Relaxed structures from a DFT study of the gas-phase abstraction MoOF4 + H → MoOF3 + HF

They can include metastable forms and fragments. Learned potentials proposed many of the starting structures.

The products' complex (4 F, 1 H, 1 Mo and 1 O atoms, doublet), relaxed in ωB97X-D3(BJ):
7
pbc="F F F"
Mo -0.175 -0.094 -0.524
F -0.402 -1.468 -1.749
F 1.518 0.348 -1.163
F 0.539 1.073 1.329
F -0.39 -1.218 0.992
O -1.41 0.924 -0.876
H 0.32 0.435 1.991

The reactants' complex (4 F, 1 H, 1 Mo and 1 O atoms, doublet), relaxed in ωB97X-D3(BJ):
7
pbc="F F F"
Mo 0.265 -0.451 -0.548
F -0.508 0.776 0.576
F 0.783 -0.935 -2.241
F 1.717 0.671 -0.565
F -1.443 -0.824 -1.105
O 0.693 -1.702 0.408
H -1.508 2.465 3.476
